Relaxed structures: amorphous SiO2/HfO2 with an oxide layer of 75% Gd and 25% Ta

Each slab has the added oxide between SiO2 below and HfO2 above. Learned potentials melted, quenched and relaxed it. DFT then relaxed only its middle, for up to 12 steps.

A slab (Gd6Hf24O110Si24Ta2), relaxed in r2SCAN:
166
Lattice="10.5 0 0 0 10.5 0 0 0 29" pbc="T T F"
O 2.17 0.05 5.119
O 4.675 0.869 5.144
O 9.89 1.242 5.078
O 7.197 1.579 5.321
O 4.207 8.718 5.481
O 5.341 3.475 5.599
Si 3.661 10.243 5.749
Si 0.76 0.581 5.771
Si 5.706 1.906 5.864
O 4.379 6.017 5.858
O 2.787 3.875 5.961
Si 8.631 1.666 6.072
Si 4.265 4.461 6.313
Si 4.683 7.5 6.471
O 0.191 9.733 6.478
O 0.354 4.46 6.629
O 1.183 1.843 6.697
O 8.65 3.185 6.661
O 6.298 7.531 6.733
Si 1.56 3.396 6.908
O 8.454 5.859 7.035
O 8.646 0.603 7.314
Si 9.352 4.511 7.264
O 3.704 10.429 7.374
O 5.608 1.663 7.481
Si 7.62 7.162 7.62
O 8.622 8.437 7.617
Si 9.533 9.768 7.621
O 3.813 7.754 7.827
O 4.452 4.374 7.937
Si 4.726 0.668 8.404
O 2.054 3.38 8.453
O 9.582 4.357 8.86
Si 3.246 4.308 9.017
O 10.32 9.816 9.027
O 6.936 6.73 9.061
O 5.703 10.079 9.142
O 2.604 5.79 9.187
Si 3.106 7.334 9.178
O 3.947 1.534 9.522
O 1.792 8.124 9.583
Si 0.768 9.261 10.242
Si 10.194 4.024 10.289
O 4.369 7.184 10.252
Si 6.037 6.981 10.389
O 10.118 2.415 10.494
O 3.826 3.912 10.465
Si 5.94 9.854 10.761
Si 4.154 2.322 10.948
O 1.207 4.408 10.979
O 1.665 10.281 11.013
O 6.539 8.347 11.062
O 5.743 2.416 11.228
O 7.143 0.271 11.346
O 10.149 8.583 11.3
O 6.064 5.766 11.448
O 4.595 10.076 11.545
O 9.521 4.824 11.616
Si 9.769 1.979 12.034
Gd 3.148 5.776 11.972
Si 6.83 1.665 12.151
O 3.253 2.027 12.209
O 8.245 2.403 12.202
O 10.017 0.475 12.405
Si 0.398 4.436 12.486
O 2.251 7.581 12.675
Si 9.824 9.399 12.673
Gd 2.896 10.425 12.835
O 0.177 2.932 13.038
Si 6.164 5.459 13.068
O 6.623 3.962 13.31
O 1.372 5.293 13.41
O 4.611 5.641 13.619
O 8.5 9.181 13.557
O 6.365 1.411 13.692
O 7.091 6.533 13.819
O 0.524 9.101 13.794
Gd 6.382 8.61 14.229
O 4.36 9.364 14.222
Ta 1.219 7.244 14.281
O 9.994 6.614 14.667
Ta 6.332 2.923 14.982
O 4.382 3.121 15.022
O 2.767 6.771 15.305
O 2.571 0.611 15.405
O 8.505 3.471 15.353
O 9.546 1.024 15.744
Gd 9.56 9.407 15.692
O 6.175 4.703 15.822
Gd 8.211 5.787 15.761
Hf 4.309 5.568 15.879
O 5.219 7.471 15.899
Hf 2.868 2.397 16.048
O 0.778 3.113 15.962
Si 9.681 2.558 16.065
O 1.05 8.284 16.108
Gd 3.415 9.082 16.105
O 6.454 1.632 16.345
O 7.616 8.234 16.259
O 2.746 4.461 16.756
O 3.959 1.989 17.702
O 9.588 3.017 17.668
Hf 0.902 4.398 17.723
O 10.015 6.045 17.652
Hf 6.235 7.676 17.72
O 4.718 6.172 17.842
O 7.409 5.968 17.918
O 9.991 9.244 17.906
O 5.089 9.579 17.886
Hf 0.79 7.729 18.067
Hf 5.989 1.246 18.217
O 2.569 8.504 18.34
O 7.715 0.37 18.624
O 1.787 5.981 18.789
O 1.537 3.184 19.035
O 6.892 2.773 19.063
O 7.536 8.008 19.346
Hf 8.762 2.442 19.445
Hf 8.719 6.164 19.371
Hf 3.644 5.957 19.478
Hf 3.734 9.591 19.524
Hf 8.867 9.556 19.489
O 2.351 0.493 19.58
Hf 3.151 2.272 19.578
O 9.525 4.327 19.915
O 10.088 7.667 19.913
O 4.871 0.824 19.978
O 4.279 4.169 19.978
O 4.597 7.711 20.021
O 9.824 0.793 20.054
O 3.453 2.491 21.628
O 8.704 2.484 21.624
O 3.446 6 21.632
O 8.697 5.994 21.625
O 3.444 9.498 21.629
O 8.694 9.495 21.622
O 0.731 2.492 21.816
O 5.98 2.493 21.816
O 0.724 5.994 21.823
O 5.972 5.995 21.826
O 0.722 9.495 21.823
O 5.971 9.493 21.824
Hf 4.859 0.745 22.111
Hf 10.109 0.744 22.108
Hf 4.864 4.242 22.112
Hf 10.115 4.24 22.107
Hf 4.857 7.746 22.117
Hf 10.109 7.745 22.109
Hf 2.196 2.492 23.21
Hf 7.448 2.489 23.207
Hf 2.195 5.994 23.214
Hf 7.447 5.992 23.209
Hf 2.192 9.495 23.213
Hf 7.445 9.493 23.209
O 1.045 0.748 23.638
O 3.487 0.745 23.585
O 6.297 0.746 23.637
O 8.738 0.739 23.582
O 1.051 4.242 23.636
O 3.491 4.243 23.581
O 6.303 4.24 23.637
O 8.742 4.239 23.575
O 1.045 7.745 23.636
O 3.486 7.75 23.589
O 6.298 7.743 23.639
O 8.738 7.744 23.579

A slab (Gd6Hf24O110Si24Ta2), relaxed in r2SCAN:
166
Lattice="10.5 0 0 0 10.5 0 0 0 29" pbc="T T F"
O 2.688 8.373 5.134
O 8.114 7.74 5.231
O 5.634 8.903 5.173
O 8.917 5.226 5.466
O 0.233 7.231 5.455
O 9.83 2.774 5.678
O 2.514 5.866 5.803
Si 4.132 8.754 5.835
O 7.098 3.295 5.882
Si 9.237 6.753 5.894
O 1.936 1.716 5.954
Si 1.753 7.309 5.981
Si 7.04 8.724 5.977
O 4.581 2.198 6.143
O 4.945 4.82 6.124
Si 8.638 3.799 6.179
O 7.721 10.191 6.197
O 3.812 10.216 6.443
O 10.269 0.332 6.55
Si 0.407 1.832 6.505
Si 5.612 3.394 6.547
Si 3.354 1.25 6.655
Si 3.883 5.871 6.699
O 4.424 7.41 6.723
Si 8.854 0.055 7.309
O 9.16 6.843 7.516
O 6.888 8.104 7.499
O 1.863 7.658 7.6
O 8.757 3.938 7.806
O 0.353 2.418 8.044
O 3.043 1.366 8.223
O 8.46 1.379 8.159
O 5.71 3.415 8.152
O 3.432 5.638 8.254
Si 8.254 7.881 8.371
O 9.001 9.326 8.354
Si 9.342 2.672 8.637
Si 2.546 6.866 8.879
O 3.601 7.859 9.607
Si 3.342 1.864 9.698
Si 5.385 3.285 9.73
O 4.992 1.485 9.922
O 3.708 3.432 9.877
O 8.052 7.401 9.878
O 1.476 6.438 9.982
O 9.347 2.747 10.22
O 7.12 0.062 10.721
O 2.36 1.24 10.781
O 6.396 3.665 10.797
Si 4.341 8.215 10.988
O 4.499 9.814 11.046
Si 5.642 0.452 11.071
O 10.327 4.978 11.16
O 5.789 7.554 11.158
Si 7.382 7.297 11.359
O 10.441 0.215 11.468
Si 9.863 3.513 11.516
Si 0.911 6.126 11.456
Si 1.148 1.134 11.845
O 7.5 5.763 11.836
O 0.679 2.723 12.12
O 3.365 7.788 12.221
O 2.14 5.404 12.418
O 0.312 7.274 12.351
Gd 8.485 10.366 12.358
O 5.585 1.136 12.534
O 8.092 8.263 12.455
O 8.757 3.5 12.675
Si 7.735 4.757 13.041
Si 3.006 6.572 13.231
O 1.787 0.893 13.353
O 6.564 3.989 13.835
O 4.424 6.034 13.8
O 4.112 2.822 14.129
Gd 1.939 3.379 14.127
O 8.565 5.627 14.174
O 9.888 0.344 14.314
Ta 5.325 1.302 14.427
Gd 10.078 7.217 14.422
O 7.098 0.257 14.539
O 2.123 7.108 14.473
Si 0.969 0.471 14.731
O 4.175 0.011 14.878
Hf 4.972 4.533 14.957
O 0.454 4.655 15.144
O 1.474 9.593 15.377
Gd 3.542 8.476 15.584
O 1.169 1.797 15.682
O 3.051 4.717 15.685
Ta 8.495 0.215 15.848
O 9.189 8.911 15.838
O 8.654 2.078 15.874
Gd 8.754 4.179 15.895
O 5.748 2.224 16.138
O 6.327 5.2 16.228
O 5.575 8.384 16.267
O 0.009 6.716 16.722
Hf 1.39 5.245 16.8
Gd 0.554 8.839 17.336
O 2.513 7.277 17.431
O 9.842 0.382 17.476
O 7.25 0.101 17.633
O 10.323 3.842 17.595
Hf 0.834 1.932 17.847
O 2.246 3.468 17.772
O 1.967 0.232 17.854
O 7.685 7.132 17.896
O 7.709 3.733 17.961
Hf 6.238 8.66 18.011
Hf 6.235 2.184 18.082
Hf 6.447 5.476 18.154
O 5.183 3.956 18.587
O 5.197 6.868 18.782
O 4.46 9.227 18.759
O 4.541 1.614 18.954
O 9.874 8.908 19.234
Hf 8.731 0.187 19.291
Hf 3.39 3.522 19.345
Hf 3.32 7.305 19.264
Hf 3.206 0.137 19.363
O 9.962 1.955 19.419
Hf 9.155 3.861 19.392
O 10.11 5.602 19.513
Hf 8.927 7.169 19.466
O 2.636 5.422 19.714
O 7.369 1.764 19.772
O 7.412 8.997 19.839
O 2.123 1.941 19.851
O 7.569 5.408 19.894
O 2.169 8.873 19.878
O 3.398 0.17 21.476
O 8.647 0.171 21.474
O 3.393 3.679 21.473
O 8.644 3.672 21.475
O 3.399 7.172 21.473
O 8.648 7.174 21.472
O 0.871 0.173 21.67
O 6.121 0.172 21.666
O 0.868 3.673 21.67
O 6.118 3.673 21.669
O 0.874 7.175 21.664
O 6.123 7.174 21.672
Hf 1.984 1.923 21.959
Hf 7.236 1.923 21.959
Hf 1.987 5.424 21.957
Hf 7.235 5.423 21.958
Hf 1.99 8.924 21.959
Hf 7.24 8.923 21.96
Hf 4.655 0.171 23.057
Hf 9.902 0.171 23.058
Hf 4.648 3.673 23.056
Hf 9.898 3.672 23.059
Hf 4.652 7.173 23.058
Hf 9.905 7.173 23.054
O 3.358 1.929 23.428
O 8.607 1.924 23.432
O 3.355 5.426 23.433
O 8.608 5.426 23.429
O 3.363 8.922 23.433
O 8.614 8.924 23.432
O 0.548 1.922 23.486
O 5.798 1.921 23.482
O 0.549 5.423 23.48
O 5.797 5.422 23.483
O 0.555 8.921 23.482
O 5.804 8.924 23.484

A slab (Gd6Hf24O110Si24Ta2), relaxed in r2SCAN:
166
Lattice="10.5 0 0 0 10.5 0 0 0 30" pbc="T T F"
O 8.064 9.692 5.459
O 6.904 7.275 5.7
O 8.141 2.042 5.9
O 1.685 6.778 5.97
O 9.667 7.594 5.974
O 1.143 9.414 5.964
O 4.306 6.373 6.096
Si 8.178 8.204 6.164
O 1.596 1.596 6.278
O 2.412 4.269 6.338
Si 8.206 0.493 6.454
Si 0.683 7.931 6.498
Si 2.838 5.842 6.624
O 10.346 3.455 6.653
Si 0.858 0.258 6.846
Si 5.647 7.048 6.752
Si 1.409 3.101 6.911
O 9.749 0.4 6.968
Si 8.802 3.103 6.977
O 8.108 4.556 7.152
O 6.993 0.261 7.549
O 5.395 8.51 7.482
O 7.948 8.412 7.785
O 6.148 6.028 7.901
O 0.767 7.976 8.128
O 2.857 6.079 8.218
Si 6.639 9.309 8.217
O 8.52 2.298 8.373
O 1.36 10.481 8.369
O 1.627 2.932 8.498
Si 7.375 5.182 8.469
Si 0.899 9.18 9.219
O 8.598 5.96 9.255
O 6.852 3.969 9.403
Si 2.466 5.654 9.721
Si 8.08 2.906 9.829
O 6.566 9.416 9.803
O 0.835 5.571 9.857
O 9.953 9.376 9.944
O 3.069 1.418 10.013
Si 2.262 2.826 9.983
O 3.104 4.205 10.119
Si 9.751 5.361 10.293
O 9.361 3.762 10.351
O 1.884 9.342 10.476
O 3.282 6.735 10.623
O 4.212 9.753 10.763
Si 2.871 0.068 10.903
O 7.691 1.807 10.966
Si 5.697 9.408 11.152
O 1.325 2.808 11.33
Si 9.941 9.721 11.541
O 9.564 5.994 11.724
O 5.643 7.853 11.71
O 10.373 0.758 11.844
Si 4.172 7.068 11.92
O 8.345 9.814 11.981
O 6.073 0.1 12.191
Si 7.574 0.763 12.235
O 2.383 0.631 12.358
Si 1.085 1.645 12.456
O 10.477 8.563 12.462
O 4.561 5.654 12.643
Gd 8.767 7.381 13.026
O 3.356 7.924 12.966
O 3.654 3.274 13.558
O 7.877 1.387 13.69
Si 4.228 4.753 13.915
O 0.744 2.189 13.955
O 8.267 5.198 13.961
O 4.09 0.317 14.42
O 5.659 4.265 14.577
Gd 3.331 8.8 14.796
O 1.26 9.69 14.752
Ta 4.339 2.027 14.902
Gd 9.89 3.797 14.923
O 9.787 7.472 14.914
Si 7.142 4.783 15.031
O 3.328 5.446 15.093
Si 0.378 8.478 15.463
O 7.347 9.281 15.577
O 7.852 3.555 15.789
O 6.777 6.22 15.809
Gd 7.804 1.086 15.869
O 1.71 7.616 15.963
O 5.738 1.859 16.148
Gd 1.172 0.85 16.201
O 3.052 2.192 16.215
O 9.855 2.038 16.519
O 0.322 5.145 16.513
O 4.872 8.56 16.531
Ta 6.719 7.923 16.604
O 10.227 9.409 16.64
Hf 2.169 5.807 16.66
O 3.021 4.439 18.031
O 8.11 7.887 17.954
O 3.09 0.04 18.056
O 8.439 0.4 18.245
Gd 4.531 2.034 18.182
O 3.087 7.066 18.198
O 5.756 0.109 18.374
O 8.536 3.791 18.395
O 5.731 7.258 18.446
O 0.523 0.445 18.452
O 5.674 4.013 18.451
O 0.274 7.267 18.48
O 0.531 3.686 18.568
Hf 9.881 5.359 18.579
Hf 4.418 9.088 18.578
Hf 9.73 9.185 18.604
Hf 9.695 2.092 18.73
Hf 4.495 5.606 18.921
O 3.002 2.089 19.812
O 8.312 5.776 19.818
Hf 1.936 0.322 19.87
Hf 7.094 0.352 19.897
Hf 1.958 3.8 19.942
Hf 7.108 3.817 19.871
Hf 1.799 7.314 19.907
Hf 7.17 7.431 19.944
O 3.023 8.975 20.061
O 8.317 9.114 20.139
O 8.279 2.058 20.17
O 5.811 2.064 20.277
O 0.531 5.521 20.308
O 3.082 5.575 20.335
O 5.728 9.037 20.341
O 0.53 9.089 20.284
O 0.53 2.021 20.411
O 5.851 5.603 20.44
O 1.686 0.312 22.005
O 6.935 0.318 22.012
O 1.686 3.818 22.005
O 6.941 3.815 22.014
O 1.69 7.314 22.005
O 6.941 7.308 22.01
O 4.41 0.317 22.207
O 9.656 0.315 22.197
O 4.411 3.814 22.199
O 9.662 3.819 22.209
O 4.414 7.314 22.207
O 9.662 7.318 22.202
Hf 0.271 2.065 22.485
Hf 5.526 2.067 22.496
Hf 0.277 5.569 22.491
Hf 5.528 5.564 22.493
Hf 0.275 9.068 22.487
Hf 5.524 9.066 22.493
Hf 2.935 0.314 23.592
Hf 8.189 0.314 23.594
Hf 2.938 3.814 23.589
Hf 8.19 3.816 23.6
Hf 2.938 7.314 23.593
Hf 8.191 7.315 23.595
O 1.639 2.065 23.958
O 4.08 2.069 24.017
O 6.892 2.069 23.973
O 9.334 2.06 24.013
O 1.64 5.57 23.968
O 4.082 5.56 24.012
O 6.893 5.564 23.971
O 9.336 5.57 24.018
O 1.643 9.067 23.962
O 4.084 9.064 24.018
O 6.895 9.064 23.963
O 9.337 9.067 24.015

A slab (Gd6Hf24O110Si24Ta2), relaxed in r2SCAN:
166
Lattice="10.5 0 0 0 10.5 0 0 0 30" pbc="T T F"
O 3.106 8.949 5.46
O 0.48 10.253 5.489
O 5.95 8.423 5.611
O 4.925 0.256 5.94
O 8.492 9.428 6.048
Si 4.584 9.181 6.138
O 8.967 1.576 6.189
Si 1.683 9.349 6.183
O 7.892 6.78 6.286
Si 9.61 0.079 6.367
Si 7.364 8.308 6.455
O 0.907 7.991 6.576
O 6.48 2.259 6.703
O 8.209 4.13 6.879
O 10.202 5.732 6.999
Si 5.309 1.259 7.144
Si 8.014 2.541 7.111
Si 8.597 5.654 7.23
O 3.987 2.076 7.513
O 2.145 10.183 7.495
Si 0.682 6.831 7.654
O 4.511 8.769 7.732
O 10.131 0.107 7.925
O 2.105 6.207 8.026
O 7.072 8.589 8.038
O 5.833 0.377 8.407
Si 1.116 0.447 8.488
O 1.533 2.036 8.473
O 8.243 2.182 8.683
Si 3.064 2.583 8.711
Si 5.747 9.278 8.677
O 3.358 4.165 8.779
O 8.265 6.064 8.78
O 0.012 7.313 9.059
Si 2.675 5.5 9.346
Si 9.16 6.937 9.863
O 1.157 0.006 10.032
O 3.927 2.096 10.058
Si 7.993 2.877 10.086
O 1.286 4.905 10.11
O 6.422 3.375 10.224
O 9.187 3.931 10.205
O 5.779 8.825 10.243
O 3.6 6.183 10.47
O 8.335 8.196 10.456
Si 5.085 2.767 10.986
Si 10.419 4.653 11.009
O 8.156 1.647 11.115
O 9.771 6.182 11.186
Si 7.003 8.532 11.301
Si 1.276 0.102 11.671
O 4.38 3.979 11.828
O 5.702 1.667 12.044
Si 3.736 5.469 11.96
O 1.771 9.144 12.149
Si 7.179 1.03 12.205
O 2.092 1.377 12.178
O 7.108 9.893 12.205
O 10.242 0.286 12.348
O 0.102 3.915 12.376
O 6.885 7.365 12.426
O 2.333 5.372 12.716
O 4.572 6.486 12.863
Gd 1.3 7.374 13.129
Gd 1.808 3.1 13.439
O 8.008 1.215 13.611
Si 9.685 0.874 13.729
Si 5.896 6.909 13.655
O 10.083 7.717 14.361
O 10.434 2.067 14.488
O 5.608 8.245 14.521
O 6.378 5.78 14.669
O 2.624 8.11 14.933
O 9.523 10.244 14.912
O 5.263 0.147 15.03
Gd 7.284 9.817 14.959
O 2.733 2.136 15.327
O 5.671 3.33 15.345
O 2.134 4.658 15.642
Ta 4.08 9.2 15.578
Si 5.99 4.777 15.936
Ta 9.99 8.303 16.128
Si 2.282 3.23 16.397
Gd 5.016 1.736 16.586
Gd 9.784 1.404 16.678
Gd 2.645 6.544 16.673
O 8.178 8.55 16.682
O 7.569 0.602 16.824
O 4.649 5.268 16.818
O 7.314 4.715 16.894
O 0.38 6.918 16.942
O 3.493 10.402 16.877
O 0.374 9.755 17.048
O 4.521 8.166 17.081
O 0.835 3.065 17.191
O 3.32 3.007 17.657
O 9.194 3.048 18.534
O 5.876 3.053 18.538
O 2.243 8.165 18.549
Hf 7.633 9.844 18.495
O 5.605 0.405 18.59
O 9.486 0.475 18.738
O 2.32 5.349 18.669
Hf 0.4 4.308 18.79
Hf 4.275 4.389 18.838
Hf 7.564 4.397 18.814
O 9.327 5.555 18.792
Hf 4.019 9.511 18.777
O 2.304 0.205 19.002
O 5.893 5.593 18.98
Hf 0.59 9.534 19.129
O 6.312 8.52 19.222
O 9.121 8.541 19.219
O 0.736 2.861 20.112
Hf 5.816 1.725 20.167
Hf 9.26 1.801 20.227
O 3.988 2.889 20.25
Hf 2.332 6.898 20.189
Hf 2.397 1.639 20.331
Hf 9.47 6.9 20.278
Hf 5.737 6.999 20.31
O 4 8.11 20.304
O 7.541 2.971 20.447
O 7.573 0.409 20.487
O 0.694 8.078 20.549
O 0.596 5.561 20.643
O 4.146 0.376 20.724
O 4.034 5.617 20.673
O 7.635 5.989 20.717
O 0.519 0.391 20.763
O 2.337 1.557 22.346
O 5.838 1.557 22.349
O 9.338 1.558 22.349
O 2.339 6.809 22.355
O 5.838 6.805 22.352
O 9.341 6.809 22.352
O 2.341 4.282 22.544
O 5.84 4.278 22.546
O 9.341 4.282 22.549
O 2.341 9.53 22.547
O 5.841 9.528 22.544
O 9.339 9.53 22.546
Hf 0.589 0.145 22.83
Hf 4.092 0.143 22.829
Hf 7.591 0.145 22.832
Hf 0.591 5.397 22.837
Hf 4.091 5.395 22.834
Hf 7.591 5.394 22.834
Hf 2.34 2.807 23.932
Hf 5.84 2.806 23.935
Hf 9.34 2.806 23.935
Hf 2.339 8.059 23.94
Hf 5.84 8.057 23.936
Hf 9.339 8.058 23.936
O 0.59 1.511 24.302
O 4.09 1.511 24.3
O 7.591 1.51 24.306
O 0.589 6.763 24.311
O 4.092 6.761 24.308
O 7.59 6.762 24.305
O 0.593 3.952 24.359
O 4.09 3.953 24.36
O 7.589 3.952 24.361
O 0.589 9.205 24.359
O 4.091 9.204 24.36
O 7.588 9.203 24.36

A slab (Gd6Hf24O110Si24Ta2), relaxed in r2SCAN:
166
Lattice="10.5 0 0 0 10.5 0 0 0 30" pbc="T T F"
O 5.563 3.87 5.499
O 8.309 4.967 5.513
O 2.836 3.386 5.734
O 0.028 6.51 5.773
O 0.514 9.245 5.889
O 0.252 3.848 5.997
O 1.137 1.319 6.191
Si 7.028 4.199 6.201
Si 9.777 5.136 6.235
O 6.629 0.207 6.394
O 9.182 0.542 6.413
O 7.637 2.713 6.41
Si 4.324 3.213 6.375
O 4.456 1.588 6.504
Si 1.472 2.885 6.47
Si 0.607 7.782 6.603
O 4.326 9.26 6.553
Si 0.201 0.11 6.724
Si 5.103 0.162 6.946
Si 7.81 1.194 6.909
O 2.194 7.564 6.921
O 6.644 5.121 7.496
Si 3.623 8.075 7.492
O 4.559 6.758 7.705
O 4.365 4.037 7.798
O 9.522 5.233 7.822
O 10.154 7.907 7.926
O 1.792 2.909 8.062
Si 5.218 5.362 8.264
O 0.399 10.289 8.345
O 7.838 1.337 8.511
O 5.194 0.178 8.553
O 3.38 8.829 8.917
Si 10.381 8.952 9.159
Si 9.722 4.914 9.348
O 2.668 0.892 9.412
Si 1.625 2.13 9.48
O 0.853 4.975 9.519
Si 3.852 10.279 9.467
O 8.833 3.58 9.611
O 0.029 1.761 9.727
Si 8.881 1.972 9.673
O 5.38 5.46 9.879
O 8.969 8.929 10.033
O 9.22 5.962 10.46
O 0.749 8.793 10.561
O 2.113 3.127 10.7
Si 1.758 4.718 10.845
O 3.073 5.658 11.03
O 4.156 9.985 11.001
O 8.305 1.439 11.094
Si 4.695 5.612 11.357
Si 9.829 8.681 11.439
O 5.038 1.838 11.865
Si 9.739 5.806 12.012
O 6.492 10.142 11.96
O 0.731 5.064 12.072
Si 4.967 0.229 12.156
Si 7.902 0.375 12.217
O 5.362 6.829 12.232
O 4.846 4.317 12.3
O 9.948 7.396 12.394
O 9.194 9.826 12.428
O 8.717 5.037 12.908
Si 4.612 2.912 13.005
O 4.223 0.113 13.563
O 3.16 2.667 13.73
Si 6.091 7.064 13.729
O 7.806 0.815 13.772
O 7.567 7.765 13.893
O 5.543 2.642 14.355
O 6.221 5.624 14.451
O 5.067 8.058 14.597
O 0.662 9.053 14.563
Gd 8.787 9.378 14.816
Gd 8.555 5.285 15.017
O 0.325 5.653 15.099
Hf 3.644 1.169 15.184
Gd 1.63 3.768 15.222
Gd 1.972 7.085 15.188
O 8.488 3.08 15.28
O 3.161 5.28 15.293
O 1.459 1.148 15.374
Ta 7.095 1.879 15.432
Si 1.298 10.041 15.695
O 5.4 0.353 15.92
O 2.932 9.731 15.908
Gd 5.133 4.855 16.221
O 8.151 0.542 16.273
Ta 5.197 8.936 16.327
O 3.468 2.735 16.635
O 6.993 8.515 16.579
O 0.072 9.879 16.804
O 6.386 2.817 16.92
O 7.262 5.707 16.887
O 0.392 3.396 17.013
O 4.314 7.362 17.083
O 1.659 7.62 17.232
Gd 9.825 1.562 17.371
O 9.634 6.491 18.14
Hf 7.681 7.193 18.064
O 4.845 9.482 18.338
O 8.713 3.347 18.509
O 5.114 4.422 18.526
Hf 10.284 4.572 18.523
O 1.994 4.71 18.525
Hf 0.223 8.368 18.476
O 1.828 9.693 18.648
Hf 3.38 3.137 18.664
Hf 3.203 8.154 18.672
O 8.752 8.91 18.681
Hf 6.759 2.929 18.947
O 10.151 0.961 19.446
O 7.285 1.06 19.422
O 4.898 1.884 19.379
O 2.121 1.945 19.475
O 6.631 6.791 19.589
O 1.391 7.343 19.713
O 3.792 6.75 19.968
Hf 5.294 0.028 20.051
Hf 1.506 0.292 20.227
Hf 8.652 10.27 20.19
Hf 5.353 5.485 20.259
Hf 2.013 5.588 20.331
O 0.221 4.522 20.453
O 6.751 4.013 20.632
O 3.48 9.67 20.599
O 3.546 4.212 20.669
O 10.479 9.341 20.676
O 6.861 9.422 20.72
O 1.722 0.147 22.312
O 5.227 0.144 22.311
O 8.725 0.148 22.312
O 1.731 5.397 22.325
O 5.23 5.396 22.325
O 8.732 5.402 22.331
O 1.726 2.87 22.517
O 5.229 2.869 22.514
O 8.728 2.874 22.52
O 1.73 8.117 22.509
O 5.229 8.115 22.51
O 8.729 8.12 22.517
Hf 3.478 3.985 22.805
Hf 6.978 3.988 22.811
Hf 10.479 3.988 22.813
Hf 3.479 9.234 22.791
Hf 6.978 9.233 22.796
Hf 10.48 9.236 22.794
Hf 1.725 1.395 23.9
Hf 5.226 1.395 23.898
Hf 8.725 1.395 23.901
Hf 5.229 6.649 23.908
Hf 1.732 6.651 23.907
Hf 8.731 6.652 23.914
O 3.477 0.102 24.263
O 6.975 0.101 24.268
O 10.474 0.1 24.269
O 3.476 2.543 24.329
O 6.975 2.542 24.333
O 10.476 2.542 24.334
O 3.482 5.354 24.28
O 6.979 5.354 24.285
O 10.487 5.355 24.288
O 3.48 7.799 24.328
O 6.978 7.797 24.329
O 10.483 7.798 24.327
